Relaxed crystal structures

BaPtCd (Pnma), relaxed in r2SCAN:
{"group": "Pnma", "cell": {"a": 7.811, "b": 4.67, "c": 8.726}, "sites": [["Ba", "4c", 0.027, 0.25, 0.682], ["Cd", "4c", 0.1441, 0.25, 0.0669], ["Pt", "4c", 0.2799, 0.25, 0.3825]]}

BaMgPt (Pnma), relaxed in r2SCAN:
{"group": "Pnma", "cell": {"a": 7.821, "b": 4.512, "c": 9.117}, "sites": [["Ba", "4c", 0.0311, 0.25, 0.6783], ["Mg", "4c", 0.1277, 0.25, 0.0509], ["Pt", "4c", 0.2876, 0.25, 0.3936]]}

LiBaPt (P4/nmm), relaxed in r2SCAN:
{"group": "P4/nmm", "origin": 2, "cell": {"a": 4.396, "c": 7.653}, "sites": [["Li", "2a", 0.75, 0.25, 0], ["Pt", "2c", 0.25, 0.25, 0.2148], ["Ba", "2c", 0.25, 0.25, 0.6724]]}

LiBaPt (Pnma), relaxed in r2SCAN:
{"group": "Pnma", "cell": {"a": 7.611, "b": 4.314, "c": 9.146}, "sites": [["Ba", "4c", 0.035, 0.25, 0.6818], ["Li", "4c", 0.1182, 0.25, 0.0434], ["Pt", "4c", 0.2709, 0.25, 0.3929]]}

BaPtCd (P4/nmm), relaxed in r2SCAN:
{"group": "P4/nmm", "origin": 2, "cell": {"a": 4.519, "c": 8.031}, "sites": [["Cd", "2a", 0.75, 0.25, 0], ["Pt", "2c", 0.25, 0.25, 0.2182], ["Ba", "2c", 0.25, 0.25, 0.6577]]}

BaPtHg (P4/nmm), relaxed in r2SCAN:
{"group": "P4/nmm", "origin": 2, "cell": {"a": 4.608, "c": 7.828}, "sites": [["Hg", "2a", 0.75, 0.25, 0], ["Pt", "2c", 0.25, 0.25, 0.233], ["Ba", "2c", 0.25, 0.25, 0.6622]]}

BaPtIn (P4/nmm), relaxed in r2SCAN:
{"group": "P4/nmm", "origin": 2, "cell": {"a": 4.851, "c": 7.136}, "sites": [["In", "2a", 0.75, 0.25, 0], ["Pt", "2c", 0.25, 0.25, 0.1883], ["Ba", "2c", 0.25, 0.25, 0.6406]]}

BaPtTl (P4/nmm), relaxed in r2SCAN:
{"group": "P4/nmm", "origin": 2, "cell": {"a": 4.966, "c": 7.078}, "sites": [["Tl", "2a", 0.75, 0.25, 0], ["Pt", "2c", 0.25, 0.25, 0.2044], ["Ba", "2c", 0.25, 0.25, 0.6462]]}
